Relaxed structures: Pa-3 PdAs2(110) on Fm-3m CoSi2(110)

3 cells of PdAs2(110) on 8 of CoSi2(110), with [1-11] along [001]; the film is strained by +2.0% and +2.0% in the plane and −1.5% along its normal. The learned potential PET-MAD placed the film on the substrate, for up to three pairs of terminations. DFT then relaxed up to 6 Å on each side of the interface, with the rest of the substrate held and the rest of the film rigid, and the same atoms of each slab alone.

The interface (72 As, 56 Co, 36 Pd and 112 Si atoms), relaxed in r2SCAN+rVV10:
276
Lattice="0 10.6159 0 -15.0131 0 0 0 0 38.4" pbc="T T F"
Co -11.264 0.003 6.886
Co -7.511 0.003 6.886
Co -3.758 0.003 6.886
Co -0.004 0.003 6.886
Si -13.14 4.032 6.949
Si -9.386 4.032 6.949
Si -5.633 4.032 6.949
Si -1.88 4.032 6.949
Co -11.264 5.311 6.886
Co -7.511 5.311 6.886
Co -3.758 5.311 6.886
Co -0.004 5.311 6.886
Si -13.14 9.34 6.949
Si -9.386 9.34 6.949
Si -5.633 9.34 6.949
Si -1.88 9.34 6.949
Si -13.139 1.279 6.955
Si -9.386 1.279 6.955
Si -5.633 1.279 6.955
Si -1.879 1.279 6.955
Si -13.139 6.587 6.955
Si -9.386 6.587 6.955
Si -5.633 6.587 6.955
Si -1.879 6.587 6.955
Si -11.26 1.322 8.729
Si -7.506 1.322 8.729
Si -3.753 1.322 8.729
Si 0 1.322 8.729
Si -11.26 3.993 8.729
Si -7.507 3.993 8.729
Si -3.753 3.993 8.729
Si 0 3.993 8.729
Si -11.26 6.63 8.729
Si -7.506 6.63 8.729
Si -3.753 6.63 8.729
Si 0 6.63 8.729
Si -11.26 9.3 8.729
Si -7.507 9.3 8.729
Si -3.753 9.3 8.729
Si 0 9.3 8.729
Co -13.137 2.656 8.755
Co -9.384 2.656 8.755
Co -5.631 2.656 8.755
Co -1.877 2.656 8.755
Co -13.137 7.964 8.755
Co -9.384 7.964 8.755
Co -5.631 7.964 8.755
Co -1.877 7.964 8.755
Co -11.262 0.001 10.596
Co -7.508 0.001 10.596
Co -3.755 0.001 10.596
Co -0.002 0.001 10.596
Si -13.137 1.327 10.629
Si -9.384 1.327 10.629
Si -5.63 1.327 10.629
Si -1.877 1.327 10.629
Si -13.137 3.986 10.631
Si -9.383 3.986 10.631
Si -5.63 3.986 10.631
Si -1.877 3.986 10.631
Co -11.262 5.309 10.596
Co -7.508 5.309 10.596
Co -3.755 5.309 10.596
Co -0.002 5.309 10.596
Si -13.137 6.635 10.629
Si -9.384 6.635 10.629
Si -5.63 6.635 10.629
Si -1.877 6.635 10.629
Si -13.137 9.294 10.631
Si -9.383 9.294 10.631
Si -5.63 9.294 10.631
Si -1.877 9.294 10.631
Si -11.26 1.327 12.48
Si -7.506 1.327 12.48
Si -3.753 1.327 12.48
Si 0 1.327 12.48
Co -13.136 2.654 12.48
Co -9.383 2.654 12.48
Co -5.63 2.654 12.48
Co -1.877 2.654 12.48
Si -11.26 3.981 12.48
Si -7.506 3.981 12.48
Si -3.753 3.981 12.48
Si 0 3.981 12.48
Si -11.26 6.635 12.48
Si -7.506 6.635 12.48
Si -3.753 6.635 12.48
Si 0 6.635 12.48
Co -13.136 7.962 12.48
Co -9.383 7.962 12.48
Co -5.63 7.962 12.48
Co -1.877 7.962 12.48
Si -11.26 9.289 12.48
Si -7.506 9.289 12.48
Si -3.753 9.289 12.48
Si 0 9.289 12.48
Co -3.769 0.008 14.324
Si -13.182 1.313 14.307
Si -5.639 1.337 14.348
Si -1.871 1.309 14.324
Si -13.141 4.014 14.328
Si -5.649 3.988 14.34
Si -1.861 3.98 14.349
Si -5.644 6.601 14.329
Si -1.884 6.618 14.323
Si -1.888 9.29 14.324
Co -11.274 10.613 14.306
Si -9.378 1.318 14.355
Si -9.396 3.932 14.409
Co -11.239 5.318 14.388
Co -7.553 5.299 14.397
Co -3.756 5.282 14.369
Co -14.998 5.353 14.39
Si -13.11 6.677 14.403
Si -9.385 6.68 14.404
Si -13.128 9.269 14.386
Si -9.384 9.278 14.378
Si -5.637 9.277 14.352
Co -7.51 10.609 14.395
Co -0.008 10.587 14.356
Si -11.357 1.397 16.018
Si -3.75 9.28 16.132
Si -0.047 1.232 16.236
Si -3.698 1.315 16.165
Co -1.853 2.617 16.214
Co -13.242 2.669 16.183
Co -5.639 2.7 16.223
Si -11.3 3.955 16.189
Si -7.541 3.983 16.249
Si -0.046 4.05 16.24
Si -3.715 6.57 16.24
Co -5.603 7.901 16.196
Co -1.878 7.944 16.166
Si -14.991 9.269 16.206
Si -11.205 9.42 16.231
Si -7.517 1.262 16.288
Si -3.726 3.996 16.265
Si -14.97 6.631 16.302
Si -11.228 6.625 16.285
Si -7.522 6.627 16.285
Si -7.451 9.275 16.273
Co -9.437 2.533 16.393
Co -13.056 8.018 16.369
Co -9.385 8.026 16.364
Si -5.554 1.235 17.755
Si -13.193 1.294 17.904
Si -1.911 9.32 17.931
Co -11.039 0.499 17.967
Si -1.833 3.874 18.01
Si -13.283 3.974 18.02
Si -5.631 4.011 18.025
Si -13.104 6.541 18.044
Si -5.562 6.575 17.986
Si -1.82 6.722 18.024
Si -5.424 9.137 18.042
Co -3.674 10.59 18.028
Si -1.788 1.301 18.142
Si -9.272 4.032 18.055
Co -11.321 5.144 18.078
Si -9.437 6.565 18.116
Si -9.399 9.539 18.084
Co -7.481 5.326 18.19
Si -12.775 9.461 18.166
Co -14.911 10.425 18.242
Co -3.625 5.305 18.275
Co -0.061 5.271 18.312
Co -7.297 10.405 18.318
Si -8.963 1.402 18.428
As -0.341 8.423 19.541
As -11.024 3.724 19.844
As -5.659 0.615 19.905
As -12.133 1.459 20.106
As -2.058 5.387 20.117
Pd -11.2 9.747 20.148
As -14.707 0.98 20.237
Pd -1.032 3.077 20.175
As -4.878 4.541 20.211
As -9.738 7.793 20.159
As -7.474 8.869 20.172
Pd -8.657 3.093 20.256
Pd -6.136 6.693 20.273
Pd -13.695 6.751 20.329
Pd -3.62 10.128 20.557
As -7.961 5.297 21.314
As -2.896 1.793 21.377
As -11.829 5.378 21.392
As -1.696 8.922 21.439
As -6.83 1.924 21.496
As -12.972 8.8 21.529
As -9.852 0.018 22.288
As -4.802 7.182 22.345
Pd -4.802 3.161 22.389
As -14.832 3.649 22.359
Pd -9.83 6.604 22.378
Pd -2.316 6.672 22.415
Pd -7.411 10.168 22.436
As -9.882 2.453 22.456
Pd -12.377 3.092 22.477
As -14.895 6.083 22.459
As -4.94 9.579 22.55
Pd -14.833 10.229 22.462
As -6.775 4.509 23.344
As -1.747 0.988 23.384
As -11.732 7.984 23.436
As -12.991 0.921 23.526
As -2.968 4.487 23.498
As -8.023 7.968 23.501
As -7.247 0.963 24.505
As -4.932 1.746 24.471
Pd -8.576 3.102 24.5
Pd -1.076 3.128 24.49
As -12.247 4.518 24.515
As -9.925 5.244 24.48
Pd -13.594 6.651 24.525
Pd -6.087 6.653 24.473
As -2.249 8.05 24.525
As -14.942 8.799 24.507
Pd -11.087 10.186 24.478
Pd -3.578 10.212 24.521
As -14.166 1.771 25.47
As -4.157 5.31 25.47
As -9.161 8.848 25.47
As -10.415 1.77 25.597
As -0.406 5.308 25.597
As -5.411 8.847 25.597
As -2.34 0.102 26.625
As -2.386 2.531 26.552
Pd -12.317 3.149 26.603
Pd -4.847 3.101 26.569
As -7.344 3.64 26.625
As -7.39 6.07 26.552
Pd -9.851 6.64 26.569
Pd -2.309 6.688 26.603
As -12.349 7.179 26.625
As -12.395 9.609 26.552
Pd -14.855 10.178 26.569
Pd -7.313 10.227 26.603
As -9.216 0.997 27.567
As -14.22 4.536 27.567
As -4.211 8.075 27.567
As -5.522 0.986 27.826
As -10.526 4.524 27.826
As -0.517 8.063 27.826
As -14.713 1.056 28.525
As -4.704 4.594 28.525
As -9.708 8.133 28.525
Pd -1.075 3.142 28.556
Pd -6.08 6.681 28.556
Pd -11.084 10.219 28.556
As -12.384 1.701 28.654
As -2.376 5.24 28.654
As -7.38 8.779 28.654
Pd -8.579 3.134 28.792
Pd -13.583 6.673 28.792
Pd -3.575 10.211 28.792
As -6.614 1.888 29.841
As -11.618 5.427 29.841
As -1.609 8.965 29.841
As -2.93 1.86 29.89
As -7.934 5.399 29.89
As -12.939 8.937 29.89
As -9.685 0.099 30.62
Pd -12.26 3.124 30.58
Pd -4.779 3.413 30.599
As -14.689 3.638 30.62
Pd -2.252 6.662 30.58
Pd -9.783 6.952 30.599
As -4.681 7.176 30.62
Pd -7.256 10.201 30.58
Pd -14.787 10.491 30.599
As -9.947 2.547 30.874
As -14.952 6.086 30.874
As -4.943 9.625 30.874
As -1.091 1.733 31.526
As -6.095 5.271 31.526
As -11.099 8.81 31.526

The strained slab of Pa-3 PdAs2(110) alone (72 As and 36 Pd atoms), relaxed in r2SCAN+rVV10:
108
Lattice="0 10.6159 0 -15.0131 0 0 0 0 25.6" pbc="T T F"
As -5.985 0.131 6.793
As -10.99 3.669 6.793
As -0.981 7.208 6.793
As -14.783 1.092 7.509
As -4.774 4.63 7.509
As -9.779 8.169 7.509
As -12.365 1.702 7.681
As -2.357 5.24 7.681
As -7.361 8.779 7.681
Pd -8.811 2.999 7.769
Pd -1.102 3.087 7.768
Pd -13.815 6.538 7.769
Pd -6.106 6.626 7.768
Pd -3.807 10.076 7.769
Pd -11.11 10.164 7.768
As -6.74 1.735 8.49
As -3.026 1.713 8.524
As -11.744 5.274 8.49
As -8.03 5.252 8.524
As -13.035 8.791 8.524
As -1.736 8.813 8.49
Pd -4.84 3.129 9.565
Pd -9.844 6.667 9.565
Pd -14.848 10.206 9.565
As -9.776 0.074 9.682
As -14.78 3.613 9.682
As -4.772 7.151 9.682
As -9.941 2.488 9.804
Pd -12.357 3.087 9.775
As -14.946 6.027 9.804
Pd -2.348 6.625 9.775
As -4.937 9.565 9.804
Pd -7.353 10.164 9.775
As -1.798 0.949 10.525
As -6.802 4.487 10.525
As -11.807 8.026 10.525
As -13.047 0.88 10.782
As -3.039 4.419 10.782
As -8.043 7.957 10.782
As -4.923 1.738 11.706
Pd -1.117 3.083 11.74
As -9.927 5.276 11.706
Pd -6.121 6.621 11.74
As -14.931 8.815 11.706
Pd -11.126 10.16 11.74
As -7.228 0.987 11.797
Pd -8.58 3.116 11.768
As -12.232 4.526 11.797
Pd -13.584 6.655 11.768
As -2.223 8.064 11.797
Pd -3.576 10.193 11.768
As -14.189 1.759 12.73
As -4.18 5.298 12.73
As -9.184 8.836 12.73
As -10.438 1.758 12.856
As -0.429 5.296 12.856
As -5.434 8.835 12.856
As -2.409 2.519 13.812
Pd -4.87 3.089 13.828
As -7.413 6.058 13.812
Pd -9.874 6.628 13.828
As -12.418 9.597 13.812
Pd -14.879 10.166 13.828
As -2.363 0.089 13.884
Pd -12.34 3.137 13.863
As -7.367 3.628 13.884
Pd -2.332 6.676 13.863
As -12.372 7.167 13.884
Pd -7.336 10.215 13.863
As -9.239 0.985 14.827
As -14.243 4.524 14.827
As -4.234 8.063 14.827
As -5.545 0.974 15.086
As -10.549 4.512 15.086
As -0.54 8.051 15.086
As -14.736 1.044 15.785
Pd -1.098 3.13 15.816
As -4.727 4.582 15.785
Pd -6.103 6.669 15.816
As -9.731 8.121 15.785
Pd -11.107 10.207 15.816
As -12.408 1.689 15.914
As -2.399 5.228 15.914
As -7.403 8.767 15.914
Pd -8.602 3.122 16.052
Pd -13.606 6.661 16.052
Pd -3.598 10.199 16.052
As -2.953 1.848 17.149
As -6.637 1.876 17.1
As -11.641 5.415 17.1
As -7.957 5.387 17.149
As -12.962 8.925 17.149
As -1.632 8.953 17.1
Pd -12.283 3.112 17.839
Pd -2.275 6.65 17.839
Pd -7.279 10.189 17.839
As -9.708 0.087 17.88
Pd -4.802 3.401 17.858
As -14.712 3.626 17.88
Pd -9.806 6.94 17.858
As -4.704 7.165 17.88
Pd -14.81 10.479 17.858
As -9.97 2.535 18.134
As -14.975 6.074 18.134
As -4.966 9.613 18.134
As -1.114 1.721 18.785
As -6.118 5.26 18.785
As -11.122 8.798 18.785
